Relaxed surfaces of OsCo5Ni10Te32 (C2/m)

Miller indices refer to the conventional cell with roughly a = 26.7 Å, b = 15.5 Å, c = 5.4 Å, beta = 90.3°. A slab's termination, or an adsorbate's site, needn't be the most stable one. Unless it was free, the lattice is the bulk crystal's, which may come from another functional.

A (001) slab with H added as an adsorbate (10 Co, 1 H, 20 Ni, 2 Os and 64 Te atoms), relaxed in r2SCAN with the first 48 atoms held:
97
Lattice="15.3912 0 0 -7.6768 13.34 0 0 0 22.5907" pbc="T T F"
Te 0.039 2.285 5.941
Te -5.649 12.167 5.933
Te 5.753 12.166 5.941
Te 3.87 2.206 5.99
Te 7.754 2.186 5.975
Te 11.56 2.216 5.997
Te 9.687 5.529 5.975
Te -1.932 5.582 5.987
Te 2.003 5.567 5.976
Te 5.788 5.554 5.977
Te -3.769 8.84 5.959
Te 3.888 8.827 5.976
Te 0.023 8.887 5.986
Te 7.732 8.885 5.99
Te -1.827 12.197 5.959
Te 1.913 12.231 5.987
Os -7.651 13.325 7.242
Ni 5.804 3.319 7.281
Co 9.654 3.318 7.309
Ni -1.92 3.359 7.292
Ni 1.981 3.355 7.296
Co -3.813 6.652 7.308
Ni 0.035 6.656 7.277
Co 3.887 6.653 7.307
Ni 7.732 6.654 7.281
Ni -5.707 9.949 7.275
Co -1.882 9.989 7.276
Ni 1.963 9.989 7.277
Ni 5.795 9.95 7.296
Ni -3.755 13.324 7.275
Co 0.047 13.327 7.308
Ni 3.845 13.328 7.292
Te 0.027 4.43 8.517
Te 7.747 4.42 8.519
Te -3.788 11.091 8.504
Te 3.889 11.107 8.517
Te 1.991 1.121 8.609
Te 5.843 1.091 8.557
Te 9.595 1.125 8.614
Te 13.443 1.126 8.587
Te 3.895 4.475 8.602
Te 11.525 4.463 8.614
Te 5.779 7.732 8.602
Te 9.683 7.732 8.557
Te -1.92 7.785 8.585
Te 1.977 7.758 8.56
Te 0.009 11.121 8.585
Te 7.736 11.055 8.609
Te 7.85 2.139 11.511
Te -1.82 5.509 11.547
Te 2.079 5.514 11.505
Te 5.884 5.497 11.539
Te 9.775 5.469 11.511
Te -3.676 8.796 11.485
Te 3.972 8.788 11.506
Te -1.743 12.138 11.485
Te 2.032 12.169 11.548
Te 3.984 2.159 11.587
Te 11.632 2.174 11.607
Te 0.114 8.834 11.585
Te 7.83 8.809 11.586
Te 0.121 2.144 11.653
Te -5.627 12.155 11.664
Te 5.916 12.166 11.653
Ni 2.086 3.308 12.842
Ni 5.905 3.271 12.83
Co 9.73 3.273 12.823
Co -3.716 6.601 12.78
Ni 0.127 6.601 12.826
Co 3.973 6.603 12.794
Ni 7.824 6.591 12.83
Ni -5.62 9.876 12.84
Co -1.796 9.939 12.793
Ni 2.056 9.937 12.826
Ni 5.888 9.882 12.842
Ni -3.648 13.285 12.841
Co 0.14 13.267 12.781
Ni -1.841 3.306 12.867
Ni 3.931 13.286 12.868
Os -7.55 13.268 13.259
Te 5.975 1.027 14.124
Te 0.135 4.392 14.136
Te 3.986 4.446 14.142
Te 7.835 4.37 14.13
Te 9.804 7.649 14.123
Te -1.831 7.727 14.123
Te 2.074 7.701 14.128
Te 5.849 7.667 14.142
Te -3.681 11.029 14.115
Te 3.974 11.032 14.137
Te 0.104 11.072 14.124
Te 9.665 1.063 14.153
Te 11.614 4.433 14.153
Te 2.244 1.164 14.253
Te 13.387 1.158 14.269
Te 7.825 10.815 14.251
H -7.542 13.262 14.858

A (001) slab with H added as an adsorbate (10 Co, 1 H, 20 Ni, 2 Os and 64 Te atoms), relaxed in r2SCAN with the first 48 atoms held:
97
Lattice="15.3912 0 0 -7.6768 13.34 0 0 0 22.5907" pbc="T T F"
Te 0.039 2.285 5.941
Te -5.649 12.167 5.933
Te 5.753 12.166 5.941
Te 3.87 2.206 5.99
Te 7.754 2.186 5.975
Te 11.56 2.216 5.997
Te 9.687 5.529 5.975
Te -1.932 5.582 5.987
Te 2.003 5.567 5.976
Te 5.788 5.554 5.977
Te -3.769 8.84 5.959
Te 3.888 8.827 5.976
Te 0.023 8.887 5.986
Te 7.732 8.885 5.99
Te -1.827 12.197 5.959
Te 1.913 12.231 5.987
Os -7.651 13.325 7.242
Ni 5.804 3.319 7.281
Co 9.654 3.318 7.309
Ni -1.92 3.359 7.292
Ni 1.981 3.355 7.296
Co -3.813 6.652 7.308
Ni 0.035 6.656 7.277
Co 3.887 6.653 7.307
Ni 7.732 6.654 7.281
Ni -5.707 9.949 7.275
Co -1.882 9.989 7.276
Ni 1.963 9.989 7.277
Ni 5.795 9.95 7.296
Ni -3.755 13.324 7.275
Co 0.047 13.327 7.308
Ni 3.845 13.328 7.292
Te 0.027 4.43 8.517
Te 7.747 4.42 8.519
Te -3.788 11.091 8.504
Te 3.889 11.107 8.517
Te 1.991 1.121 8.609
Te 5.843 1.091 8.557
Te 9.595 1.125 8.614
Te 13.443 1.126 8.587
Te 3.895 4.475 8.602
Te 11.525 4.463 8.614
Te 5.779 7.732 8.602
Te 9.683 7.732 8.557
Te -1.92 7.785 8.585
Te 1.977 7.758 8.56
Te 0.009 11.121 8.585
Te 7.736 11.055 8.609
Te -1.612 12.095 11.435
Te 7.895 2.13 11.491
Te 0.132 2.187 11.505
Te -1.792 5.532 11.531
Te 2.119 5.46 11.547
Te 5.934 5.487 11.544
Te 9.81 5.477 11.5
Te 4.022 8.743 11.51
Te -3.638 8.813 11.472
Te 0.18 8.809 11.547
Te 2.098 12.136 11.509
Te 5.925 12.12 11.509
Te 11.679 2.159 11.588
Te 7.889 8.842 11.598
Te 3.988 2.111 11.68
Te -5.521 12.223 11.672
Co -1.721 9.925 12.745
Co 0.224 13.243 12.745
Ni -1.815 3.318 12.829
Ni 5.959 3.259 12.833
Co 9.771 3.271 12.813
Co -3.69 6.613 12.775
Ni 0.158 6.596 12.813
Co 4.015 6.565 12.811
Ni 7.866 6.604 12.826
Ni -5.562 9.913 12.841
Ni 2.11 9.914 12.803
Ni 5.922 9.886 12.821
Ni 3.968 13.268 12.821
Ni 2.056 3.274 12.894
Ni -3.472 13.206 12.859
Os -7.583 13.292 12.918
H 3.222 0.436 14.145
Te 6.089 1.014 14.131
Te 9.722 1.064 14.133
Te 0.112 4.397 14.14
Te 4.027 4.392 14.145
Te 7.884 4.374 14.124
Te 11.641 4.439 14.139
Te -1.789 7.73 14.106
Te 2.109 7.686 14.119
Te 5.892 7.669 14.143
Te 9.832 7.669 14.123
Te -3.588 11.004 14.112
Te 4.02 11.042 14.108
Te 0.168 11.057 14.106
Te 13.461 1.111 14.199
Te 7.847 10.96 14.188
Te 1.704 1.301 14.537

A (001) slab with S added as an adsorbate (10 Co, 20 Ni, 2 Os, 1 S and 64 Te atoms), relaxed in r2SCAN with the first 48 atoms held:
97
Lattice="15.3912 0 0 -7.6768 13.34 0 0 0 22.5907" pbc="T T F"
Te 0.039 2.285 5.941
Te -5.649 12.167 5.933
Te 5.753 12.166 5.941
Te 3.87 2.206 5.99
Te 7.754 2.186 5.975
Te 11.56 2.216 5.997
Te 9.687 5.529 5.975
Te -1.932 5.582 5.987
Te 2.003 5.567 5.976
Te 5.788 5.554 5.977
Te -3.769 8.84 5.959
Te 3.888 8.827 5.976
Te 0.023 8.887 5.986
Te 7.732 8.885 5.99
Te -1.827 12.197 5.959
Te 1.913 12.231 5.987
Os -7.651 13.325 7.242
Ni 5.804 3.319 7.281
Co 9.654 3.318 7.309
Ni -1.92 3.359 7.292
Ni 1.981 3.355 7.296
Co -3.813 6.652 7.308
Ni 0.035 6.656 7.277
Co 3.887 6.653 7.307
Ni 7.732 6.654 7.281
Ni -5.707 9.949 7.275
Co -1.882 9.989 7.276
Ni 1.963 9.989 7.277
Ni 5.795 9.95 7.296
Ni -3.755 13.324 7.275
Co 0.047 13.327 7.308
Ni 3.845 13.328 7.292
Te 0.027 4.43 8.517
Te 7.747 4.42 8.519
Te -3.788 11.091 8.504
Te 3.889 11.107 8.517
Te 1.991 1.121 8.609
Te 5.843 1.091 8.557
Te 9.595 1.125 8.614
Te 13.443 1.126 8.587
Te 3.895 4.475 8.602
Te 11.525 4.463 8.614
Te 5.779 7.732 8.602
Te 9.683 7.732 8.557
Te -1.92 7.785 8.585
Te 1.977 7.758 8.56
Te 0.009 11.121 8.585
Te 7.736 11.055 8.609
Te -1.705 12.093 11.41
Te 7.86 2.145 11.468
Te 2.109 5.504 11.545
Te 5.905 5.503 11.538
Te 9.787 5.475 11.499
Te -3.688 8.814 11.496
Te 4.019 8.804 11.524
Te 2.024 12.129 11.474
Te 3.985 2.145 11.596
Te 11.654 2.159 11.605
Te -1.819 5.505 11.575
Te 0.132 8.811 11.551
Te 7.848 8.821 11.619
Te -5.668 12.176 11.683
Te 5.987 12.181 11.682
Te 0.137 2.187 11.768
Co 0.152 13.252 12.713
Ni 5.924 3.27 12.81
Co 9.732 3.275 12.793
Co -3.722 6.615 12.783
Ni 0.141 6.594 12.823
Co 4.009 6.617 12.807
Ni 7.84 6.589 12.835
Co -1.769 9.927 12.758
Ni 2.064 9.927 12.795
Ni -3.606 13.226 12.774
Ni 3.916 13.236 12.8
Ni -1.849 3.335 12.929
Ni 2.119 3.339 12.922
Ni -5.623 9.901 12.875
Ni 5.928 9.904 12.883
Os -7.54 13.32 13.311
Te 5.984 0.997 14.065
Te 9.675 1.038 14.091
Te 7.85 4.356 14.114
Te -1.817 7.73 14.106
Te 2.086 7.705 14.117
Te 9.804 7.662 14.132
Te -3.641 11.027 14.095
Te 3.967 11.033 14.116
Te 0.118 11.073 14.088
Te 0.14 4.415 14.18
Te 4.056 4.471 14.178
Te 11.574 4.456 14.174
Te 5.885 7.678 14.159
Te 2.338 1.191 14.3
Te 13.309 1.18 14.29
Te 7.844 10.871 14.347
S 0.171 0.848 15.551

A (001) slab with S added as an adsorbate (10 Co, 20 Ni, 2 Os, 1 S and 64 Te atoms), relaxed in r2SCAN with the first 48 atoms held:
97
Lattice="15.3912 0 0 -7.6768 13.34 0 0 0 22.5907" pbc="T T F"
Te 0.039 2.285 5.941
Te -5.649 12.167 5.933
Te 5.753 12.166 5.941
Te 3.87 2.206 5.99
Te 7.754 2.186 5.975
Te 11.56 2.216 5.997
Te 9.687 5.529 5.975
Te -1.932 5.582 5.987
Te 2.003 5.567 5.976
Te 5.788 5.554 5.977
Te -3.769 8.84 5.959
Te 3.888 8.827 5.976
Te 0.023 8.887 5.986
Te 7.732 8.885 5.99
Te -1.827 12.197 5.959
Te 1.913 12.231 5.987
Os -7.651 13.325 7.242
Ni 5.804 3.319 7.281
Co 9.654 3.318 7.309
Ni -1.92 3.359 7.292
Ni 1.981 3.355 7.296
Co -3.813 6.652 7.308
Ni 0.035 6.656 7.277
Co 3.887 6.653 7.307
Ni 7.732 6.654 7.281
Ni -5.707 9.949 7.275
Co -1.882 9.989 7.276
Ni 1.963 9.989 7.277
Ni 5.795 9.95 7.296
Ni -3.755 13.324 7.275
Co 0.047 13.327 7.308
Ni 3.845 13.328 7.292
Te 0.027 4.43 8.517
Te 7.747 4.42 8.519
Te -3.788 11.091 8.504
Te 3.889 11.107 8.517
Te 1.991 1.121 8.609
Te 5.843 1.091 8.557
Te 9.595 1.125 8.614
Te 13.443 1.126 8.587
Te 3.895 4.475 8.602
Te 11.525 4.463 8.614
Te 5.779 7.732 8.602
Te 9.683 7.732 8.557
Te -1.92 7.785 8.585
Te 1.977 7.758 8.56
Te 0.009 11.121 8.585
Te 7.736 11.055 8.609
Te 2.082 5.541 11.419
Te 3.951 8.771 11.419
Te 7.878 2.123 11.505
Te 5.919 5.478 11.505
Te 9.803 5.453 11.505
Te -3.666 8.78 11.514
Te 0.118 8.832 11.544
Te -1.724 12.138 11.514
Te 3.987 2.143 11.597
Te 11.661 2.157 11.621
Te -1.798 5.47 11.554
Te 7.845 8.816 11.597
Te 2.077 12.17 11.554
Te 0.135 2.08 11.671
Te 5.979 12.186 11.671
Te -5.57 12.121 11.772
Co 3.985 6.596 12.722
Ni 2.074 3.346 12.777
Ni 5.929 3.261 12.811
Co 9.752 3.261 12.823
Co -3.69 6.569 12.786
Ni 0.148 6.601 12.786
Ni 7.845 6.574 12.811
Co -1.774 9.926 12.787
Ni 2.067 9.919 12.786
Ni 5.848 9.873 12.777
Co 0.181 13.262 12.786
Ni -1.815 3.268 12.887
Ni -5.577 9.834 12.912
Ni -3.591 13.269 12.912
Ni 3.977 13.283 12.887
Os -7.493 13.234 13.298
Te 0.16 4.401 14.109
Te 3.982 4.446 14.084
Te 7.848 4.362 14.115
Te -1.799 7.712 14.109
Te 2.102 7.685 14.088
Te 5.847 7.671 14.084
Te 3.98 11.006 14.109
Te 0.133 11.052 14.109
Te 6.042 1.044 14.153
Te 9.703 1.059 14.162
Te 11.636 4.402 14.162
Te 9.823 7.583 14.153
Te -3.628 10.999 14.159
Te 13.445 1.126 14.338
Te 2.322 1.195 14.292
Te 7.837 10.731 14.292
S -6.777 12.819 15.556

A (001) slab with S added as an adsorbate (10 Co, 20 Ni, 2 Os, 1 S and 64 Te atoms), relaxed in r2SCAN with the first 48 atoms held:
97
Lattice="15.3912 0 0 -7.6768 13.34 0 0 0 22.5907" pbc="T T F"
Te 0.039 2.285 5.941
Te -5.649 12.167 5.933
Te 5.753 12.166 5.941
Te 3.87 2.206 5.99
Te 7.754 2.186 5.975
Te 11.56 2.216 5.997
Te 9.687 5.529 5.975
Te -1.932 5.582 5.987
Te 2.003 5.567 5.976
Te 5.788 5.554 5.977
Te -3.769 8.84 5.959
Te 3.888 8.827 5.976
Te 0.023 8.887 5.986
Te 7.732 8.885 5.99
Te -1.827 12.197 5.959
Te 1.913 12.231 5.987
Os -7.651 13.325 7.242
Ni 5.804 3.319 7.281
Co 9.654 3.318 7.309
Ni -1.92 3.359 7.292
Ni 1.981 3.355 7.296
Co -3.813 6.652 7.308
Ni 0.035 6.656 7.277
Co 3.887 6.653 7.307
Ni 7.732 6.654 7.281
Ni -5.707 9.949 7.275
Co -1.882 9.989 7.276
Ni 1.963 9.989 7.277
Ni 5.795 9.95 7.296
Ni -3.755 13.324 7.275
Co 0.047 13.327 7.308
Ni 3.845 13.328 7.292
Te 0.027 4.43 8.517
Te 7.747 4.42 8.519
Te -3.788 11.091 8.504
Te 3.889 11.107 8.517
Te 1.991 1.121 8.609
Te 5.843 1.091 8.557
Te 9.595 1.125 8.614
Te 13.443 1.126 8.587
Te 3.895 4.475 8.602
Te 11.525 4.463 8.614
Te 5.779 7.732 8.602
Te 9.683 7.732 8.557
Te -1.92 7.785 8.585
Te 1.977 7.758 8.56
Te 0.009 11.121 8.585
Te 7.736 11.055 8.609
Te -3.627 8.735 11.448
Te 3.968 8.807 11.401
Te 7.854 2.143 11.523
Te 9.82 5.427 11.483
Te 2.113 5.475 11.545
Te 5.894 5.464 11.513
Te 7.847 8.783 11.542
Te 0.144 8.854 11.492
Te -5.583 12.069 11.543
Te -1.791 12.15 11.523
Te 2.014 12.218 11.537
Te 5.893 12.154 11.51
Te 11.731 2.162 11.63
Te -1.761 5.459 11.556
Te 0.299 2.139 11.815
Te 3.895 2.102 11.881
Co 4.017 6.659 12.733
Co -1.768 9.896 12.741
Ni 5.879 9.864 12.743
Co 9.778 3.24 12.811
Co -3.681 6.548 12.774
Ni 0.143 6.644 12.774
Ni 7.853 6.557 12.796
Ni -5.589 9.805 12.801
Ni 2.068 9.962 12.753
Co 0.105 13.283 12.802
Ni 3.96 13.271 12.844
Ni -1.763 3.281 12.929
Ni 5.93 3.28 12.884
Os -7.535 13.142 12.968
Ni -3.709 13.143 12.979
Ni 2.127 3.514 13.162
Te 9.686 1.041 14.148
Te 7.908 4.355 14.132
Te 9.828 7.592 14.096
Te -1.803 7.707 14.106
Te 5.889 7.675 14.094
Te 2.104 7.751 14.065
Te -3.646 10.851 14.147
Te 0.115 11.046 14.08
Te 4.003 11.008 14.076
Te 5.93 1.023 14.166
Te 13.52 1.033 14.238
Te 11.63 4.393 14.172
Te 0.053 4.549 14.216
Te 4.168 4.634 14.224
Te 7.784 10.778 14.171
Te 2.052 0.206 14.719
S 2.118 2.545 15.168

A (001) slab (10 Co, 20 Ni, 2 Os and 64 Te atoms), relaxed in r2SCAN with the first 48 atoms held:
96
Lattice="15.3912 0 0 -7.6768 13.34 0 0 0 22.5907" pbc="T T F"
Te 0.039 2.285 5.941
Te -5.649 12.167 5.933
Te 5.753 12.166 5.941
Te 3.87 2.206 5.99
Te 7.754 2.186 5.975
Te 11.56 2.216 5.997
Te 9.687 5.529 5.975
Te -1.932 5.582 5.987
Te 2.003 5.567 5.976
Te 5.788 5.554 5.977
Te -3.769 8.84 5.959
Te 3.888 8.827 5.976
Te 0.023 8.887 5.986
Te 7.732 8.885 5.99
Te -1.827 12.197 5.959
Te 1.913 12.231 5.987
Os -7.651 13.325 7.242
Ni 5.804 3.319 7.281
Co 9.654 3.318 7.309
Ni -1.92 3.359 7.292
Ni 1.981 3.355 7.296
Co -3.813 6.652 7.308
Ni 0.035 6.656 7.277
Co 3.887 6.653 7.307
Ni 7.732 6.654 7.281
Ni -5.707 9.949 7.275
Co -1.882 9.989 7.276
Ni 1.963 9.989 7.277
Ni 5.795 9.95 7.296
Ni -3.755 13.324 7.275
Co 0.047 13.327 7.308
Ni 3.845 13.328 7.292
Te 0.027 4.43 8.517
Te 7.747 4.42 8.519
Te -3.788 11.091 8.504
Te 3.889 11.107 8.517
Te 1.991 1.121 8.609
Te 5.843 1.091 8.557
Te 9.595 1.125 8.614
Te 13.443 1.126 8.587
Te 3.895 4.475 8.602
Te 11.525 4.463 8.614
Te 5.779 7.732 8.602
Te 9.683 7.732 8.557
Te -1.92 7.785 8.585
Te 1.977 7.758 8.56
Te 0.009 11.121 8.585
Te 7.736 11.055 8.609
Te 7.827 2.112 11.536
Te 0.102 2.181 11.5
Te 9.757 5.448 11.537
Te 2.059 5.502 11.527
Te -3.685 8.768 11.51
Te 3.941 8.757 11.525
Te -5.599 12.101 11.526
Te -1.755 12.106 11.508
Te 5.843 12.11 11.501
Te 3.95 2.124 11.601
Te 11.626 2.141 11.611
Te -1.844 5.501 11.567
Te 5.862 5.475 11.564
Te 0.093 8.81 11.611
Te 7.812 8.805 11.602
Te 1.994 12.14 11.566
Ni 5.874 3.242 12.847
Co 9.719 3.243 12.844
Ni -1.845 3.283 12.843
Ni 2.042 3.282 12.822
Co -3.738 6.578 12.816
Ni 0.106 6.577 12.85
Co 3.951 6.579 12.822
Ni 7.804 6.579 12.847
Ni -5.63 9.873 12.828
Co -1.815 9.913 12.818
Ni 2.035 9.914 12.849
Ni 5.857 9.879 12.822
Ni -3.683 13.241 12.826
Co 0.115 13.242 12.816
Ni 3.917 13.248 12.842
Os -7.58 13.247 12.851
Te 5.927 0.998 14.138
Te 0.107 4.342 14.138
Te 7.816 4.345 14.139
Te 9.775 7.651 14.139
Te -3.719 11.016 14.131
Te 3.974 11.028 14.136
Te 9.666 1.033 14.164
Te 2.081 1.064 14.171
Te 13.491 1.063 14.181
Te 3.947 4.404 14.152
Te 11.609 4.39 14.165
Te -1.85 7.703 14.157
Te 2.052 7.679 14.157
Te 5.835 7.67 14.151
Te 0.083 11.046 14.156
Te 7.8 10.951 14.172

A (001) slab (10 Co, 20 Ni, 2 Os and 64 Te atoms), relaxed in HSE06+D4 with the first 48 atoms held:
96
Lattice="15.3912 0 0 -7.6768 13.34 0 0 0 22.5907" pbc="T T F"
Te 0.039 2.285 5.941
Te -5.649 12.167 5.933
Te 5.753 12.166 5.941
Te 3.87 2.206 5.99
Te 7.754 2.186 5.975
Te 11.56 2.216 5.997
Te 9.687 5.529 5.975
Te -1.932 5.582 5.987
Te 2.003 5.567 5.976
Te 5.788 5.554 5.977
Te -3.769 8.84 5.959
Te 3.888 8.827 5.976
Te 0.023 8.887 5.986
Te 7.732 8.885 5.99
Te -1.827 12.197 5.959
Te 1.913 12.231 5.987
Os -7.651 13.325 7.242
Ni 5.804 3.319 7.281
Co 9.654 3.318 7.309
Ni -1.92 3.359 7.292
Ni 1.981 3.355 7.296
Co -3.813 6.652 7.308
Ni 0.035 6.656 7.277
Co 3.887 6.653 7.307
Ni 7.732 6.654 7.281
Ni -5.707 9.949 7.275
Co -1.882 9.989 7.276
Ni 1.963 9.989 7.277
Ni 5.795 9.95 7.296
Ni -3.755 13.324 7.275
Co 0.047 13.327 7.308
Ni 3.845 13.328 7.292
Te 0.027 4.43 8.517
Te 7.747 4.42 8.519
Te -3.788 11.091 8.504
Te 3.889 11.107 8.517
Te 1.991 1.121 8.609
Te 5.843 1.091 8.557
Te 9.595 1.125 8.614
Te 13.443 1.126 8.587
Te 3.895 4.475 8.602
Te 11.525 4.463 8.614
Te 5.779 7.732 8.602
Te 9.683 7.732 8.557
Te -1.92 7.785 8.585
Te 1.977 7.758 8.56
Te 0.009 11.121 8.585
Te 7.736 11.055 8.609
Te 0.026 2.25 11.115
Te 7.76 2.194 11.143
Te 9.684 5.52 11.143
Te 1.982 5.579 11.113
Te -3.756 8.849 11.114
Te 3.868 8.839 11.113
Te -5.68 12.185 11.138
Te -1.829 12.182 11.114
Te 5.778 12.195 11.115
Te 3.879 2.201 11.209
Te 11.551 2.221 11.226
Te -1.908 5.57 11.169
Te 5.793 5.55 11.161
Te 0.017 8.891 11.213
Te 7.742 8.88 11.209
Te 1.935 12.216 11.169
Ni 5.806 3.32 12.421
Co 9.645 3.323 12.431
Ni -1.92 3.36 12.417
Ni 1.971 3.362 12.387
Co -3.807 6.655 12.392
Ni 0.033 6.657 12.418
Co 3.878 6.658 12.384
Ni 7.733 6.652 12.421
Ni -5.7 9.952 12.398
Co -1.888 9.992 12.409
Ni 1.961 9.991 12.418
Ni 5.783 9.955 12.387
Os -7.653 13.326 12.437
Ni -3.754 13.317 12.398
Co 0.048 13.32 12.392
Ni 3.844 13.329 12.417
Te 2.018 1.147 13.704
Te 5.852 1.079 13.681
Te 9.601 1.105 13.724
Te 13.411 1.145 13.719
Te 0.034 4.42 13.662
Te 7.736 4.427 13.692
Te 3.877 4.478 13.689
Te 11.546 4.467 13.724
Te 5.767 7.746 13.689
Te 9.698 7.73 13.681
Te -1.911 7.773 13.709
Te 1.975 7.758 13.691
Te 7.727 11.018 13.704
Te -3.805 11.101 13.674
Te 0.024 11.119 13.709
Te 3.9 11.106 13.662

A (001) slab with H added as an adsorbate (10 Co, 1 H, 20 Ni, 2 Os and 64 Te atoms), relaxed in HSE06+D4 with the first 48 atoms held:
97
Lattice="15.3912 0 0 -7.6768 13.34 0 0 0 22.5907" pbc="T T F"
Te 0.039 2.285 5.941
Te -5.649 12.167 5.933
Te 5.753 12.166 5.941
Te 3.87 2.206 5.99
Te 7.754 2.186 5.975
Te 11.56 2.216 5.997
Te 9.687 5.529 5.975
Te -1.932 5.582 5.987
Te 2.003 5.567 5.976
Te 5.788 5.554 5.977
Te -3.769 8.84 5.959
Te 3.888 8.827 5.976
Te 0.023 8.887 5.986
Te 7.732 8.885 5.99
Te -1.827 12.197 5.959
Te 1.913 12.231 5.987
Os -7.651 13.325 7.242
Ni 5.804 3.319 7.281
Co 9.654 3.318 7.309
Ni -1.92 3.359 7.292
Ni 1.981 3.355 7.296
Co -3.813 6.652 7.308
Ni 0.035 6.656 7.277
Co 3.887 6.653 7.307
Ni 7.732 6.654 7.281
Ni -5.707 9.949 7.275
Co -1.882 9.989 7.276
Ni 1.963 9.989 7.277
Ni 5.795 9.95 7.296
Ni -3.755 13.324 7.275
Co 0.047 13.327 7.308
Ni 3.845 13.328 7.292
Te 0.027 4.43 8.517
Te 7.747 4.42 8.519
Te -3.788 11.091 8.504
Te 3.889 11.107 8.517
Te 1.991 1.121 8.609
Te 5.843 1.091 8.557
Te 9.595 1.125 8.614
Te 13.443 1.126 8.587
Te 3.895 4.475 8.602
Te 11.525 4.463 8.614
Te 5.779 7.732 8.602
Te 9.683 7.732 8.557
Te -1.92 7.785 8.585
Te 1.977 7.758 8.56
Te 0.009 11.121 8.585
Te 7.736 11.055 8.609
Te 7.775 2.188 11.13
Te 5.81 5.541 11.144
Te 9.695 5.51 11.129
Te 1.998 5.571 11.097
Te -3.745 8.839 11.099
Te 3.883 8.83 11.097
Te -1.814 12.177 11.1
Te 0.036 2.209 11.192
Te 3.916 2.206 11.186
Te 11.546 2.223 11.207
Te -1.894 5.56 11.155
Te 7.756 8.845 11.185
Te 0.034 8.881 11.196
Te -5.69 12.192 11.209
Te 1.951 12.209 11.156
Te 5.818 12.207 11.192
Ni 5.829 3.316 12.41
Co 9.652 3.319 12.422
Ni -1.919 3.355 12.416
Ni 2.002 3.359 12.382
Co -3.791 6.645 12.377
Co 3.893 6.649 12.368
Ni 7.747 6.634 12.41
Ni 0.05 6.651 12.403
Ni -5.689 9.924 12.391
Ni 5.802 9.929 12.382
Co -1.871 9.982 12.394
Ni 1.974 9.979 12.403
Ni -3.725 13.32 12.392
Co 0.063 13.311 12.378
Ni 3.849 13.329 12.416
Os -7.632 13.315 12.715
Te 0.053 4.427 13.65
Te 5.88 1.072 13.67
Te 9.603 1.097 13.712
Te 2.15 1.202 13.732
Te 7.749 4.419 13.688
Te 3.902 4.481 13.678
Te 11.554 4.47 13.711
Te 1.99 7.75 13.677
Te 5.777 7.723 13.677
Te 9.718 7.709 13.668
Te -1.895 7.765 13.691
Te 7.745 10.878 13.73
Te -3.78 11.086 13.658
Te 0.039 11.109 13.692
Te 3.904 11.086 13.65
Te 13.32 1.198 13.754
H -7.623 13.309 14.312

A (001) slab with S added as an adsorbate (10 Co, 20 Ni, 2 Os, 1 S and 64 Te atoms), relaxed in HSE06+D4 with the first 48 atoms held:
97
Lattice="15.3912 0 0 -7.6768 13.34 0 0 0 22.5907" pbc="T T F"
Te 0.039 2.285 5.941
Te -5.649 12.167 5.933
Te 5.753 12.166 5.941
Te 3.87 2.206 5.99
Te 7.754 2.186 5.975
Te 11.56 2.216 5.997
Te 9.687 5.529 5.975
Te -1.932 5.582 5.987
Te 2.003 5.567 5.976
Te 5.788 5.554 5.977
Te -3.769 8.84 5.959
Te 3.888 8.827 5.976
Te 0.023 8.887 5.986
Te 7.732 8.885 5.99
Te -1.827 12.197 5.959
Te 1.913 12.231 5.987
Os -7.651 13.325 7.242
Ni 5.804 3.319 7.281
Co 9.654 3.318 7.309
Ni -1.92 3.359 7.292
Ni 1.981 3.355 7.296
Co -3.813 6.652 7.308
Ni 0.035 6.656 7.277
Co 3.887 6.653 7.307
Ni 7.732 6.654 7.281
Ni -5.707 9.949 7.275
Co -1.882 9.989 7.276
Ni 1.963 9.989 7.277
Ni 5.795 9.95 7.296
Ni -3.755 13.324 7.275
Co 0.047 13.327 7.308
Ni 3.845 13.328 7.292
Te 0.027 4.43 8.517
Te 7.747 4.42 8.519
Te -3.788 11.091 8.504
Te 3.889 11.107 8.517
Te 1.991 1.121 8.609
Te 5.843 1.091 8.557
Te 9.595 1.125 8.614
Te 13.443 1.126 8.587
Te 3.895 4.475 8.602
Te 11.525 4.463 8.614
Te 5.779 7.732 8.602
Te 9.683 7.732 8.557
Te -1.92 7.785 8.585
Te 1.977 7.758 8.56
Te 0.009 11.121 8.585
Te 7.736 11.055 8.609
Te 7.799 2.171 11.108
Te 2.046 5.544 11.141
Te 5.845 5.533 11.146
Te 9.719 5.5 11.126
Te -3.737 8.841 11.114
Te 3.943 8.835 11.117
Te -1.742 12.1 11.058
Te 1.948 12.151 11.115
Te 3.939 2.17 11.193
Te 11.571 2.191 11.203
Te -1.882 5.545 11.184
Te 0.069 8.832 11.187
Te 7.789 8.848 11.211
Te -5.71 12.208 11.221
Te 5.896 12.215 11.215
Te 0.074 2.238 11.275
Ni -3.672 13.25 12.341
Co 0.088 13.275 12.344
Ni 5.861 3.3 12.397
Co 9.672 3.3 12.406
Co -3.785 6.644 12.384
Ni 0.077 6.621 12.412
Ni 7.776 6.624 12.415
Co 3.944 6.651 12.384
Ni -5.677 9.943 12.421
Co -1.823 9.945 12.38
Ni 5.858 9.946 12.42
Ni 1.997 9.951 12.393
Ni 3.849 13.268 12.362
Ni -1.907 3.364 12.46
Ni 2.046 3.371 12.454
Os 0.069 0.025 12.763
Te 5.894 1.031 13.626
Te -3.719 11.068 13.643
Te 3.916 11.071 13.645
Te 9.632 1.059 13.673
Te 0.073 4.418 13.686
Te 7.778 4.398 13.678
Te 3.98 4.488 13.711
Te 11.54 4.471 13.733
Te -1.873 7.743 13.692
Te 2.022 7.733 13.675
Te 5.828 7.729 13.695
Te 9.729 7.713 13.676
Te 0.069 11.09 13.688
Te 2.235 1.22 13.791
Te 13.271 1.201 13.761
Te 7.782 10.928 13.82
S 0.115 0.849 15.013
